Relaxed structures from a DFT study of As on Se's site in Zn4SeS3 (P-43m)

They can include metastable forms and reference structures, such as a clean host or a free molecule. Learned potentials proposed many of the starting structures, and made any amorphous part.

A periodic cell (Zn4SeS3), relaxed in r2SCAN:
{"group": "P-43m", "cell": {"a": 5.459}, "sites": [["S", "3c", 0, 0.5, 0.5], ["Se", "1a", 0, 0, 0], ["Zn", "4e", 0.2564, 0.2564, 0.2564]]}

A periodic cell (1 As, 18 S, 5 Se and 24 Zn atoms, charge -1), relaxed in r2SCAN:
48
Lattice="-5.4591 -5.4591 5.4591 -5.4591 5.4591 5.4591 -5.4591 0 -10.9182" pbc="T T T"
Zn -6.859 1.4 -6.881
S -8.18 -2.713 -5.454
Se -5.447 0.002 -5.475
S -8.176 2.715 -5.47
Zn -9.572 -4.098 -4.112
Zn -6.853 -1.391 -4.072
Zn -9.52 1.416 -4.065
S -10.91 -2.713 -2.722
S -5.459 -2.724 -2.73
S -13.639 -0.004 -2.734
S -8.185 0.003 -2.732
S -2.738 0.009 -2.744
S -10.924 2.713 -2.72
Zn -6.861 -4.058 -1.397
Zn -9.529 -1.387 -1.401
Zn -4.036 -1.402 -1.404
Zn -12.333 1.402 -1.4
Zn -6.855 1.405 -1.406
Zn -9.516 4.053 -1.423
S -8.188 -2.714 -0.002
Se -10.926 0.002 0.012
Se -5.45 0.004 -0.017
S -8.187 2.728 -0.003
Zn -1.353 -1.351 1.349
Zn -9.516 -4.057 1.392
Zn -12.342 -1.402 1.401
Zn -6.846 -1.386 1.396
Zn -9.52 1.405 1.4
Zn -4.044 1.404 1.396
Zn -6.86 4.054 1.418
S -10.916 -2.722 2.725
S -5.465 -2.713 2.716
S -13.637 0.01 2.738
S -8.191 0.004 2.727
S -2.738 -0.003 2.731
S -5.454 2.714 2.715
Zn -6.807 -4.101 4.107
Zn -9.521 -1.391 4.068
Zn -4.055 -1.401 4.054
Zn -6.857 1.415 4.063
Zn -4.108 4.106 4.107
S -8.196 -2.715 5.449
As -5.459 -5.458 5.456
Se -10.928 0.003 5.469
Se -5.457 0 5.456
S -8.201 2.715 5.465
Zn -6.862 -1.399 6.86
Zn -9.517 1.4 6.879

A periodic cell (1 As, 18 S, 5 Se and 24 Zn atoms, charge +1), relaxed in r2SCAN:
48
Lattice="-5.4591 -5.4591 5.4591 -5.4591 5.4591 5.4591 -5.4591 0 -10.9182" pbc="T T T"
Zn -6.936 -1.338 -9.43
Zn -6.94 1.254 -6.95
S -8.048 -2.69 -5.517
Se -5.412 0.047 -5.524
S -8.147 2.696 -5.489
Se -10.957 -0.031 -5.394
As -11.161 -5.025 -5.005
Zn -9.058 -4.246 -4.235
Zn -6.745 -1.364 -4.096
Zn -9.543 1.409 -4.078
S -11.158 -3.301 -3.307
S -8.113 0.045 -2.795
S -10.882 2.762 -2.763
S -5.417 -2.694 -2.729
S -13.615 -0.001 -2.721
S -2.732 0.012 -2.7
Zn -14.786 -1.529 -1.528
Zn -12.224 1.415 -1.467
Zn -6.778 -4.026 -1.404
Zn -4.045 -1.373 -1.353
Zn -6.811 1.455 -1.398
Zn -9.489 4.061 -1.418
Zn -9.124 -1.105 -1.145
S -8.135 -2.752 0.017
Se -10.892 -0.013 -0.033
Se -5.502 0 0.013
S -8.171 2.745 0.002
Zn -9.502 -4.071 1.405
Zn -12.254 -1.458 1.367
Zn -9.499 1.429 1.406
Zn -4.161 1.418 1.434
Zn -6.873 4.102 1.413
Zn -6.831 -1.402 1.462
S -10.886 -2.732 2.699
S -8.181 0.033 2.738
S -5.512 -2.775 2.776
S -13.492 -0.064 2.766
S -2.95 -0.066 2.792
S -5.513 2.793 2.826
Zn -9.59 -1.314 4.014
Zn -6.958 -4.015 4.142
Zn -4.166 -1.483 4.142
Zn -6.886 1.397 4.145
S -8.4 -2.686 5.421
Se -10.92 0.035 5.494
S -8.192 2.755 5.517
Zn -6.974 -1.474 6.755
Zn -9.535 1.423 6.894

A periodic cell (1 As, 18 S, 5 Se and 24 Zn atoms, charge +1, atomic moments summing to 1.3 μB), relaxed in r2SCAN:
48
Lattice="-5.4591 -5.4591 5.4591 -5.4591 5.4591 5.4591 -5.4591 0 -10.9182" pbc="T T T"
Zn -6.853 1.389 -6.856
S -8.175 -2.732 -5.488
Se -5.452 -0.015 -5.465
S -8.167 2.733 -5.47
Zn -6.856 -1.395 -4.052
Zn -9.508 1.414 -4.071
Zn -9.426 -4.018 -4.023
S -10.918 -2.757 -2.757
S -13.599 0.012 -2.768
S -10.918 2.777 -2.777
S -8.193 -0.001 -2.74
S -2.742 -0.016 -2.729
S -5.455 2.724 -2.722
Zn -6.851 -4.049 -1.4
Zn -9.503 -1.407 -1.409
Zn -4.084 -1.408 -1.4
Zn -14.894 -1.344 -1.405
Zn -12.293 1.415 -1.433
Zn -6.86 1.39 -1.395
Zn -9.511 4.047 -1.399
S -8.189 -2.739 -0.002
Se -10.917 -0.001 -0.026
Se -5.461 -0.005 0.02
S -8.183 2.728 0
Zn -9.532 -4.051 1.394
Zn -12.292 -1.412 1.39
Zn -6.874 -1.408 1.409
Zn -1.49 -1.35 1.414
Zn -9.515 1.392 1.389
Zn -4.084 1.415 1.424
Zn -6.857 4.053 1.399
S -13.635 -0.021 2.72
S -8.184 0.005 2.734
S -10.92 2.722 2.719
S -5.462 -2.766 2.757
S -2.772 0.014 2.763
S -5.453 2.77 2.765
Zn -6.96 -4.025 4.041
Zn -9.525 -1.386 4.048
Zn -4.086 -1.4 4.076
Zn -6.86 1.412 4.062
As -5.455 5.428 5.447
S -8.212 -2.722 5.479
Se -10.924 -0.002 5.458
Se -5.455 0.017 5.456
S -8.202 2.737 5.46
Zn -6.835 -1.398 6.832
Zn -9.52 1.389 6.859

A periodic cell (1 As, 18 S, 5 Se and 24 Zn atoms, charge +3), relaxed in r2SCAN:
48
Lattice="-5.4591 -5.4591 5.4591 -5.4591 5.4591 5.4591 -5.4591 0 -10.9182" pbc="T T T"
Zn -6.981 1.229 -6.752
Zn -9.652 -1.507 -6.667
S -8.091 -2.737 -5.479
Se -5.403 -0.008 -5.475
Se -11.003 -0.04 -5.364
S -8.208 2.728 -5.448
Zn -6.76 -1.387 -4.059
Zn -9.592 1.419 -4.051
Zn -8.996 -3.89 -3.818
S -11.103 -3.241 -3.099
S -8.142 0.041 -2.813
S -2.7 -0.047 -2.763
S -10.948 2.836 -2.804
S -13.654 0.014 -2.688
Zn -12.213 1.424 -1.456
Zn -4.047 -1.416 -1.389
Zn -6.827 1.442 -1.448
Zn -9.518 4.036 -1.411
Zn -9.098 -1.103 -1.132
Se -5.47 0.011 -0.067
S -8.168 2.722 -0.055
S -8.107 -2.8 -0.024
Se -10.88 -0.016 -0.048
Zn -12.256 -1.434 1.335
Zn -6.816 -1.384 1.329
Zn -6.867 4.027 1.335
Zn -9.478 -4.083 1.368
Zn -9.477 1.427 1.364
Zn -1.592 -1.265 1.547
Zn -4.251 1.251 1.576
S -5.365 -2.667 2.621
S -10.874 -2.757 2.658
S -8.115 0.019 2.679
S -10.866 2.712 2.72
S -13.519 -0.094 2.771
S -5.535 2.751 2.788
S -2.969 -0.074 2.963
Zn -6.821 -3.968 3.633
Zn -9.678 -1.195 3.754
Zn -3.848 3.821 3.832
Zn -12.167 1.35 4.076
Zn -6.878 1.387 4.136
Se -10.807 -0.072 5.494
S -8.132 2.803 5.478
S -8.098 -3.114 5.637
As -6.279 -4.544 6.013
Zn -9.432 1.421 6.797
Zn -6.959 -1.393 6.862

A periodic cell (1 As, 18 S, 5 Se and 24 Zn atoms, atomic moments summing to 0.6 μB), relaxed in r2SCAN:
48
Lattice="-5.4591 -5.4591 5.4591 -5.4591 5.4591 5.4591 -5.4591 0 -10.9182" pbc="T T T"
Zn -6.869 1.42 -6.862
S -8.2 -2.756 -5.455
Se -5.483 -0.008 -5.475
S -8.193 2.762 -5.474
Zn -12.288 -1.422 -4.079
Zn -6.874 -1.407 -4.063
Zn -9.516 1.427 -4.076
Zn -9.501 -4.146 -4.026
S -13.59 0.016 -2.777
S -2.774 -0.021 -2.778
S -10.921 2.769 -2.757
S -10.902 -2.745 -2.734
S -5.464 -2.731 -2.733
S -8.196 0.009 -2.744
Zn -6.836 -4.053 -1.376
Zn -9.514 -1.396 -1.408
Zn -4.07 -1.4 -1.406
Zn -12.308 1.424 -1.415
Zn -6.859 1.395 -1.406
Zn -9.512 4.058 -1.398
S -8.189 -2.726 0
As -16.362 0.008 -0.008
Se -10.914 0.009 -0.012
Se -5.464 -0.004 0.008
S -8.187 2.722 -0.004
Zn -9.543 -4.055 1.373
Zn -12.311 -1.395 1.396
Zn -6.862 -1.406 1.415
Zn -1.439 -1.298 1.421
Zn -9.514 1.398 1.404
Zn -4.073 1.418 1.403
Zn -6.856 4.054 1.392
S -5.47 -2.762 2.747
S -10.914 -2.729 2.727
S -8.179 0.006 2.741
S -5.452 2.756 2.736
S -13.602 -0.013 2.772
S -2.782 0.019 2.769
Zn -6.905 -4.15 4.038
Zn -9.506 -1.406 4.058
Zn -4.08 -1.423 4.079
Zn -6.852 1.426 4.064
S -8.179 -2.75 5.452
Se -10.892 -0.002 5.47
Se -5.456 0.01 5.455
S -8.179 2.763 5.464
Zn -9.5 1.416 6.863
Zn -9.495 -1.299 9.489

A periodic cell (1 As, 18 S, 5 Se and 24 Zn atoms, charge +2, atomic moments summing to 0.6 μB), relaxed in r2SCAN:
48
Lattice="-5.4591 -5.4591 5.4591 -5.4591 5.4591 5.4591 -5.4591 0 -10.9182" pbc="T T T"
Zn -6.971 1.267 -6.87
Zn -9.625 -1.471 -6.745
S -8.016 -2.653 -5.536
Se -5.405 0.048 -5.516
S -8.165 2.723 -5.465
Se -10.967 -0.035 -5.374
As -11.179 -4.904 -4.856
Zn -8.984 -4.202 -4.26
Zn -6.739 -1.343 -4.073
Zn -9.544 1.409 -4.074
S -11.153 -3.266 -3.22
S -8.12 0.053 -2.792
S -10.885 2.832 -2.818
S -13.62 0.021 -2.697
S -2.745 -0.013 -2.7
Zn -14.759 -1.593 -1.595
Zn -12.189 1.453 -1.482
Zn -6.771 -4.033 -1.412
Zn -4.083 -1.388 -1.364
Zn -6.815 1.45 -1.397
Zn -9.484 4.073 -1.417
Zn -9.104 -1.109 -1.134
Se -10.883 -0.004 -0.058
S -8.121 -2.765 0.025
Se -5.508 -0.016 0.023
S -8.177 2.742 -0.01
Zn -9.508 -4.058 1.403
Zn -12.225 -1.44 1.366
Zn -9.495 1.417 1.397
Zn -6.88 4.094 1.388
Zn -6.837 -1.42 1.475
Zn -1.599 -1.356 1.506
Zn -4.195 1.397 1.451
S -10.881 -2.731 2.709
S -13.496 -0.057 2.75
S -8.174 0.021 2.74
S -10.879 2.75 2.717
S -5.49 -2.807 2.822
S -2.96 -0.043 2.822
S -5.532 2.784 2.811
Zn -7.068 -3.962 4.045
Zn -9.578 -1.323 4.01
Zn -6.883 1.384 4.14
S -8.385 -2.711 5.458
Se -10.911 0.024 5.491
S -8.21 2.754 5.498
Zn -6.992 -1.437 6.791
Zn -9.53 1.408 6.885

A periodic cell (1 As, 18 S, 5 Se and 24 Zn atoms, charge +2, atomic moments summing to 1.9 μB), relaxed in r2SCAN:
48
Lattice="-5.4591 -5.4591 5.4591 -5.4591 5.4591 5.4591 -5.4591 0 -10.9182" pbc="T T T"
Zn -6.869 1.387 -6.856
S -8.202 -2.743 -5.486
Se -5.483 -0.013 -5.465
S -8.198 2.735 -5.45
Zn -9.51 1.371 -4.063
Zn -9.432 -3.996 -3.984
Zn -6.867 -1.407 -4.047
S -10.906 2.73 -2.751
S -10.938 -2.755 -2.746
S -8.194 -0.014 -2.737
S -2.746 -0.026 -2.74
S -5.473 2.713 -2.733
Zn -6.856 -4.054 -1.403
Zn -9.502 -1.409 -1.404
Zn -4.105 -1.4 -1.408
Zn -12.315 1.392 -1.405
Zn -6.87 1.389 -1.4
Zn -9.528 4.054 -1.385
S -8.202 -2.756 -0.009
Se -10.916 -0.005 -0.027
Se -5.476 -0.01 0.012
S -8.201 2.72 -0.013
Zn -9.553 -4.054 1.384
Zn -12.289 -1.4 1.39
Zn -6.898 -1.407 1.384
Zn -9.519 1.395 1.392
Zn -4.09 1.399 1.39
Zn -6.881 4.052 1.365
Zn -1.506 -1.5 1.487
S -5.455 -2.745 2.729
S -13.656 -0.028 2.718
S -8.201 -0.016 2.725
S -2.745 0.007 2.716
S -10.928 2.714 2.716
S -5.496 2.737 2.735
Zn -6.976 -3.985 3.953
Zn -9.54 -1.407 4.03
Zn -3.969 3.961 3.957
Zn -4.086 -1.397 4.067
Zn -6.879 1.366 4.054
Se -10.923 -0.015 5.445
S -8.195 2.736 5.432
As -5.473 5.454 5.442
S -8.195 -2.738 5.469
Se -5.464 0.003 5.454
Zn -6.844 -1.398 6.84
Zn -9.541 1.392 6.833
S -8.198 0.011 8.174

A periodic cell (1 As, 18 S, 5 Se and 24 Zn atoms, charge +5), relaxed in r2SCAN:
48
Lattice="-5.4591 -5.4591 5.4591 -5.4591 5.4591 5.4591 -5.4591 0 -10.9182" pbc="T T T"
As -6.542 1.039 -9.796
Zn -9.763 -1.736 -6.566
Zn -6.869 1.391 -6.576
S -8.076 -2.751 -5.486
Se -5.413 -0.051 -5.477
S -8.245 2.776 -5.428
Zn -12.278 -1.148 -4.075
Zn -6.743 -1.401 -4.016
Zn -9.492 1.363 -4.041
Zn -8.989 -3.813 -3.745
S -11.03 -2.925 -2.91
S -2.741 -0.07 -2.798
S -8.129 -0.011 -2.788
S -5.434 2.671 -2.805
S -13.646 0.044 -2.703
S -10.848 2.703 -2.722
Zn -4.086 -1.418 -1.459
Zn -12.197 1.338 -1.396
Zn -6.836 1.423 -1.441
Zn -9.469 4.055 -1.394
Zn -9.115 -1.141 -1.113
Se -5.459 -0.028 -0.085
S -8.168 2.701 -0.06
S -8.094 -2.806 0.003
Se -10.876 -0.059 -0.013
Zn -9.506 -4.085 1.332
Zn -6.806 -1.396 1.342
Zn -9.479 1.42 1.341
Zn -6.888 4.021 1.31
Zn -12.27 -1.429 1.369
Zn -4.337 1.395 1.379
S -8.117 -0.003 2.647
S -2.579 0.114 2.566
S -5.378 -2.756 2.657
S -10.877 2.665 2.711
S -5.515 2.769 2.747
S -13.548 -0.07 2.765
Zn -7.113 -3.836 3.563
Zn -9.781 -1.116 3.652
Zn -6.886 1.375 4.02
Zn -12.194 1.354 4.091
Se -5.4 0.047 5.387
S -8.206 2.705 5.387
Se -10.849 -0.098 5.466
S -7.963 -2.942 5.594
Zn -9.486 1.332 6.763
Zn -7.098 3.581 7.091
Zn -9.287 -1.637 9.249

A periodic cell (1 As, 18 S, 5 Se and 24 Zn atoms, charge +4, atomic moments summing to 0.6 μB), relaxed in r2SCAN:
48
Lattice="-5.4591 -5.4591 5.4591 -5.4591 5.4591 5.4591 -5.4591 0 -10.9182" pbc="T T T"
Zn -9.628 -1.504 -6.706
Zn -6.996 1.251 -6.694
S -8.102 -2.728 -5.484
Se -5.423 -0.026 -5.49
Se -10.943 0.005 -5.427
S -8.22 2.745 -5.437
Zn -6.757 -1.395 -4.047
Zn -12.339 -1.263 -4.035
Zn -9.548 1.401 -4.044
Zn -8.98 -3.857 -3.796
S -11.073 -3.103 -2.98
S -2.763 -0.08 -2.804
S -8.131 0.027 -2.802
S -10.904 2.784 -2.768
S -13.655 0.034 -2.682
Zn -4.082 -1.419 -1.399
Zn -12.217 1.407 -1.418
Zn -6.832 1.444 -1.445
Zn -9.497 4.046 -1.402
Zn -9.095 -1.097 -1.115
Se -5.47 0.004 -0.066
S -8.17 2.717 -0.056
S -8.11 -2.79 -0.003
Se -10.88 -0.02 -0.035
Zn -9.522 -4.079 1.328
Zn -12.257 -1.432 1.342
Zn -6.807 -1.386 1.347
Zn -6.869 4.022 1.322
Zn -9.483 1.439 1.36
Zn -4.263 1.254 1.532
Zn -1.651 -1.545 1.645
S -10.88 -2.759 2.662
S -5.403 -2.724 2.681
S -8.111 0.031 2.67
S -10.883 2.697 2.725
S -13.533 -0.084 2.766
S -5.51 2.752 2.755
S -2.895 -0.067 2.878
Zn -7.102 -3.852 3.539
Zn -9.761 -1.1 3.683
Zn -3.835 3.815 3.818
Zn -12.199 1.364 4.091
Zn -6.869 1.399 4.095
Se -10.83 -0.058 5.494
S -8.161 2.772 5.452
S -7.997 -3.054 5.615
As -6.292 -4.406 6.226
Zn -9.467 1.402 6.808

A periodic cell (1 As, 18 S, 5 Se and 24 Zn atoms, charge +3), relaxed in r2SCAN:
48
Lattice="-5.4591 -5.4591 5.4591 -5.4591 5.4591 5.4591 -5.4591 0 -10.9182" pbc="T T T"
Zn -7.017 1.253 -6.762
Zn -9.669 -1.502 -6.697
S -8.085 -2.69 -5.499
Se -5.432 0.008 -5.5
S -8.226 2.751 -5.454
Zn -6.764 -1.361 -4.057
Zn -9.604 1.436 -4.063
Zn -9.026 -3.872 -3.889
S -11.099 -3.189 -3.032
S -2.733 -0.046 -2.802
S -8.154 0.064 -2.822
S -10.961 2.848 -2.82
Zn -12.246 1.449 -1.486
Zn -6.837 1.464 -1.458
Zn -4.058 -1.409 -1.405
Zn -9.536 4.059 -1.437
Zn -9.13 -1.098 -1.166
Se -10.901 0.005 -0.083
Se -5.468 0.03 -0.09
S -8.186 2.743 -0.076
S -8.12 -2.764 -0.032
Zn -9.503 -4.067 1.322
Zn -12.265 -1.413 1.32
Zn -6.807 -1.359 1.318
Zn -9.504 1.447 1.334
Zn -6.871 4.043 1.312
Zn -1.575 -1.221 1.521
Zn -4.23 1.258 1.535
S -10.877 -2.737 2.643
S -5.394 -2.684 2.617
S -13.551 -0.065 2.733
S -8.116 0.056 2.652
S -10.883 2.723 2.709
S -5.524 2.762 2.738
S -2.982 -0.066 2.938
Zn -6.965 -3.889 3.59
Zn -9.721 -1.116 3.702
Zn -3.861 3.834 3.814
Zn -12.215 1.382 4.052
Zn -6.883 1.432 4.109
Se -10.831 -0.029 5.471
Se -5.548 -0.016 5.518
S -8.136 2.831 5.468
S -8.009 -3.147 5.611
As -6.16 -4.518 6.051
Zn -9.429 1.434 6.785
Zn -6.914 -1.383 6.866
S -8.201 0.013 8.202

A periodic cell (1 As, 18 S, 5 Se and 24 Zn atoms, atomic moments summing to 0.6 μB), relaxed in r2SCAN:
48
Lattice="-5.4591 -5.4591 5.4591 -5.4591 5.4591 5.4591 -5.4591 0 -10.9182" pbc="T T T"
Zn -6.878 1.411 -6.861
Se -5.492 -0.018 -5.478
S -8.226 2.749 -5.48
S -8.197 -2.761 -5.449
Zn -12.296 -1.446 -4.079
Zn -6.88 -1.412 -4.061
Zn -9.547 1.411 -4.075
Zn -9.508 -4.153 -4.037
S -13.592 0 -2.778
S -2.786 -0.042 -2.779
S -10.944 2.767 -2.781
S -10.904 -2.756 -2.727
S -8.211 -0.007 -2.745
S -5.47 2.714 -2.73
Zn -6.85 -4.075 -1.372
Zn -9.528 -1.408 -1.399
Zn -4.088 -1.429 -1.415
Zn -12.306 1.421 -1.421
Zn -6.88 1.378 -1.407
Zn -9.54 4.037 -1.411
S -8.198 -2.742 0.006
As -16.357 -0.006 0.003
Se -10.931 -0.007 -0.007
Se -5.478 -0.025 -0.005
S -8.205 2.709 -0.009
Zn -9.562 -4.065 1.375
Zn -12.328 -1.415 1.392
Zn -6.869 -1.424 1.413
Zn -1.502 -1.302 1.39
Zn -9.526 1.383 1.398
Zn -4.098 1.395 1.396
Zn -6.872 4.03 1.382
S -8.197 -0.019 2.733
S -10.94 2.708 2.725
S -5.468 2.73 2.729
S -5.481 -2.791 2.752
S -13.62 -0.03 2.77
S -2.804 0.006 2.775
Zn -6.93 -4.16 4.019
Zn -9.522 -1.42 4.06
Zn -4.092 -1.449 4.092
Zn -6.863 1.396 4.053
S -8.189 -2.777 5.448
S -8.198 2.728 5.448
Se -10.907 -0.021 5.475
Se -5.473 -0.011 5.452
Zn -9.503 1.389 6.86
Zn -9.522 -1.32 9.463

A periodic cell (1 As, 36 S, 11 Se and 48 Zn atoms, charge -1), relaxed in r2SCAN:
96
Lattice="5.4591 10.9182 5.4591 5.4591 5.4591 -10.9182 -5.4591 10.9182 -5.4591" pbc="T T T"
As 0.001 16.375 -16.374
Zn 1.394 14.976 -12.34
Se 0.005 10.916 -10.917
S 2.727 13.642 -10.923
Se -0.001 16.382 -10.922
S 2.73 19.113 -10.919
Zn 4.053 9.499 -9.528
Zn 1.405 12.314 -9.515
Zn -1.407 14.975 -9.536
Zn 4.057 14.968 -9.532
Zn 1.405 17.773 -9.52
Zn 4.059 20.445 -9.522
S 5.457 8.206 -8.177
S 2.728 10.914 -8.187
S -0.006 13.646 -8.198
S 5.459 13.649 -8.188
S 2.736 16.372 -8.19
S 5.456 19.108 -8.193
S 2.729 21.832 -8.176
S 8.185 21.833 -8.19
S 5.453 24.551 -8.174
Zn 4.054 6.859 -6.884
Zn 1.382 9.516 -6.866
Zn 6.851 9.525 -6.864
Zn -1.425 12.318 -6.862
Zn 4.064 12.309 -6.864
Zn 1.389 14.971 -6.872
Zn 6.882 14.978 -6.859
Zn 4.073 17.768 -6.856
Zn 1.387 20.431 -6.859
Zn 6.857 20.434 -6.859
Zn 4.065 23.237 -6.849
Se 0.001 5.456 -5.454
S 2.719 8.187 -5.463
Se -0.005 10.922 -5.459
S 2.725 13.642 -5.468
S -2.719 13.665 -5.459
Se 0.011 16.379 -5.462
Se 5.468 16.372 -5.456
S 2.734 19.102 -5.469
S 8.175 19.117 -5.468
Se 5.456 10.919 -5.447
S 8.172 13.638 -5.444
Zn 1.402 6.854 -4.054
Zn -1.422 9.517 -4.064
Zn 4.045 9.511 -4.07
Zn -4.116 12.273 -4.115
Zn 1.399 12.314 -4.053
Zn -1.405 14.984 -4.067
Zn 4.059 14.971 -4.071
Zn 9.57 15.032 -4.104
Zn 1.409 17.779 -4.052
Zn 6.884 17.777 -4.057
Zn 4.058 20.439 -4.067
Zn 6.866 12.319 -4.049
S 2.73 5.455 -2.732
S -0.005 8.183 -2.731
S 5.45 8.182 -2.733
S -2.722 10.921 -2.722
S 2.727 10.913 -2.723
S 5.449 13.643 -2.725
S -0.001 13.654 -2.728
S -2.718 16.386 -2.717
S 2.74 16.372 -2.73
S 8.172 16.369 -2.715
S 0.014 19.096 -2.745
S 5.456 19.102 -2.74
S 2.744 21.827 -2.744
Zn 1.39 4.039 -1.406
Zn -1.4 6.846 -1.399
Zn 4.053 6.849 -1.396
Zn 1.387 9.509 -1.401
Zn -1.406 12.308 -1.405
Zn 4.062 12.309 -1.385
Zn 1.396 14.984 -1.4
Zn 6.852 14.978 -1.401
Zn -1.394 17.814 -1.392
Zn 4.068 17.777 -1.395
Zn 1.352 20.49 -1.345
Se 0.004 5.457 0.004
S 2.73 8.189 0.001
Se 0 10.919 0
Se 5.461 10.913 0.01
S 2.725 13.648 -0.002
S 8.177 13.641 -0.001
Se 0.001 16.386 0.001
S 2.744 19.093 -0.006
Zn 1.407 6.854 1.408
Zn 4.059 9.518 1.423
Zn 1.407 12.31 1.408
Zn 6.861 12.316 1.427
Zn 4.058 14.976 1.398
Zn 1.406 17.796 1.406
S 2.72 10.924 2.721
S 5.45 13.66 2.715
Zn 4.115 12.267 4.113

A periodic cell (36 S, 12 Se and 48 Zn atoms), relaxed in r2SCAN:
96
Lattice="5.4591 10.9182 5.4591 5.4591 5.4591 -10.9182 -5.4591 10.9182 -5.4591" pbc="T T T"
Zn 1.388 14.977 -12.326
Se 0.008 10.921 -10.911
S 2.724 13.648 -10.925
Se 0.008 16.381 -10.911
S 2.724 19.107 -10.925
Zn 4.051 9.518 -9.531
Zn 1.412 12.319 -9.505
Zn -1.408 14.977 -9.531
Zn 4.051 14.977 -9.531
Zn 1.412 17.778 -9.506
Zn 4.051 20.436 -9.531
S 2.735 5.457 -8.183
S 5.453 8.189 -8.194
S -2.723 10.916 -8.183
S 2.736 10.916 -8.182
S -0.006 13.648 -8.194
S 5.453 13.648 -8.194
S 2.736 16.376 -8.183
S 5.453 19.107 -8.194
S 2.736 21.835 -8.183
S 5.453 24.567 -8.194
Zn 4.066 6.857 -6.853
Zn 1.387 9.518 -6.867
Zn 6.847 9.518 -6.867
Zn -1.393 12.316 -6.852
Zn 4.066 12.316 -6.852
Zn 1.388 14.977 -6.867
Zn 6.846 14.977 -6.867
Zn 4.066 17.776 -6.853
Zn 1.388 20.436 -6.867
Zn 6.847 20.436 -6.867
Zn 4.066 23.235 -6.853
Se 0.008 5.462 -5.451
S 2.724 8.189 -5.465
Se -5.452 10.921 -5.452
Se 0.008 10.921 -5.451
Se 5.466 10.921 -5.451
S -2.735 13.648 -5.465
S 2.724 13.648 -5.465
S 8.183 13.648 -5.465
Se 0.008 16.381 -5.451
Se 5.466 16.381 -5.451
S 2.724 19.107 -5.465
S 8.183 19.107 -5.465
Zn -1.408 9.518 -4.072
Zn 4.051 9.518 -4.072
Zn -1.408 14.977 -4.072
Zn 4.051 14.977 -4.072
Zn 9.51 14.977 -4.072
Zn 4.051 20.436 -4.072
Zn 1.413 6.86 -4.046
Zn -4.047 12.319 -4.046
Zn 1.413 12.319 -4.046
Zn 6.872 12.319 -4.046
Zn 1.412 17.778 -4.046
Zn 6.872 17.778 -4.046
S -2.723 5.457 -2.724
S 2.736 5.458 -2.723
S -0.006 8.189 -2.735
S 5.453 8.189 -2.735
S -2.723 10.916 -2.724
S 2.735 10.916 -2.724
S -0.006 13.648 -2.735
S 5.453 13.648 -2.735
S -2.724 16.376 -2.723
S 2.736 16.376 -2.724
S -0.007 19.107 -2.735
S 5.453 19.108 -2.735
Zn 1.387 4.059 -1.408
Zn -1.393 6.857 -1.394
Zn 4.066 6.857 -1.393
Zn 1.387 9.518 -1.408
Zn -1.393 12.316 -1.394
Zn 4.066 12.316 -1.394
Zn 1.388 14.977 -1.408
Zn 6.847 14.977 -1.408
Zn -1.394 17.776 -1.393
Zn 4.066 17.776 -1.393
Zn 1.387 20.436 -1.408
Se 0.007 5.462 0.008
S 2.724 8.189 -0.006
Se 0.008 10.921 0.008
Se 5.466 10.921 0.007
S 2.724 13.648 -0.006
S 8.183 13.648 -0.006
Se 0.007 16.381 0.008
S 2.724 19.107 -0.006
Zn 1.413 6.86 1.413
Zn 4.051 9.518 1.387
Zn 1.413 12.319 1.413
Zn 6.872 12.319 1.413
Zn 4.051 14.977 1.387
Zn 1.413 17.778 1.413
S 2.736 10.916 2.736
S 5.453 13.648 2.724
Zn 4.066 12.316 4.066

A periodic cell (1 As, 36 S, 11 Se and 48 Zn atoms, charge +1, atomic moments summing to 1.3 μB), relaxed in r2SCAN:
96
Lattice="5.4591 10.9182 5.4591 5.4591 5.4591 -10.9182 -5.4591 10.9182 -5.4591" pbc="T T T"
S 2.731 10.924 -13.642
Zn 1.394 14.978 -12.32
Se -0.015 10.943 -10.915
S 2.72 13.639 -10.93
Se 0.004 16.381 -10.924
S 2.715 19.111 -10.935
Zn 4.055 9.516 -9.539
Zn 1.408 12.32 -9.509
Zn -1.396 14.988 -9.521
Zn 4.044 14.97 -9.533
Zn 1.4 17.781 -9.518
Zn 6.836 17.794 -9.534
Zn 4.045 20.435 -9.534
S 2.724 5.483 -8.2
S 5.461 8.162 -8.225
S -2.721 10.942 -8.177
S 2.728 10.905 -8.197
S 5.449 13.648 -8.199
S 0.007 13.662 -8.188
S 2.724 16.38 -8.196
S 8.158 16.394 -8.204
S 5.442 19.119 -8.194
S 2.721 21.845 -8.204
S 5.455 24.57 -8.194
Zn 4.072 6.864 -6.853
Zn 1.389 9.512 -6.876
Zn 6.855 9.515 -6.886
Zn -1.367 12.334 -6.852
Zn 4.045 12.319 -6.879
Zn 1.403 14.997 -6.852
Zn 6.836 14.989 -6.88
Zn 4.042 17.783 -6.871
Zn 1.384 20.44 -6.871
Zn 6.831 20.451 -6.867
Zn 4.031 23.237 -6.861
Zn 9.474 17.754 -6.844
S 2.726 2.746 -5.46
Se 0.017 5.457 -5.452
S 2.728 8.188 -5.478
Se 0.015 10.92 -5.46
Se 5.454 10.916 -5.486
S -2.738 13.639 -5.46
S 2.725 13.647 -5.468
S 8.19 13.672 -5.472
Se 5.444 16.383 -5.469
S 2.714 19.118 -5.461
S 8.162 19.126 -5.467
S -2.699 8.182 -5.444
Se -0.002 16.396 -5.445
Zn 1.419 6.86 -4.051
Zn 4.053 9.516 -4.077
Zn 1.413 12.317 -4.053
Zn 6.848 12.311 -4.07
Zn -1.401 14.991 -4.053
Zn 4.047 14.978 -4.076
Zn 6.831 17.79 -4.083
Zn 4.047 20.433 -4.073
Zn -1.359 9.519 -4.049
Zn -3.992 12.277 -4.029
Zn 9.474 14.949 -4.012
Zn 1.408 17.79 -4.042
S 2.74 5.458 -2.721
S 0.023 8.187 -2.72
S 5.453 8.194 -2.74
S -2.694 10.901 -2.706
S 2.745 10.92 -2.733
S -0.006 13.649 -2.742
S 5.456 13.654 -2.747
S 2.727 16.381 -2.727
S 0.007 19.149 -2.698
S 5.441 19.109 -2.738
Zn 1.388 4.056 -1.414
Zn -1.383 6.857 -1.396
Zn 4.062 6.876 -1.393
Zn 1.421 9.527 -1.392
Zn -1.38 12.328 -1.382
Zn 4.063 12.321 -1.398
Zn 1.387 14.978 -1.411
Zn 6.847 14.967 -1.412
Zn -1.384 17.785 -1.39
Zn 4.075 17.752 -1.404
Zn 1.478 20.423 -1.383
Se 0.013 5.456 0.006
S 2.747 8.201 0.018
Se -0.001 10.91 -0.001
Se 5.471 10.932 0.004
S 2.724 13.655 -0.013
Se 0.004 16.386 0.005
Zn 1.409 6.865 1.403
Zn 4.062 9.553 1.41
Zn 6.858 12.333 1.408
Zn 4.043 14.972 1.394
Zn 1.412 17.775 1.407
S 2.737 5.472 2.735
S 5.443 13.645 2.732
As 5.44 10.945 5.436
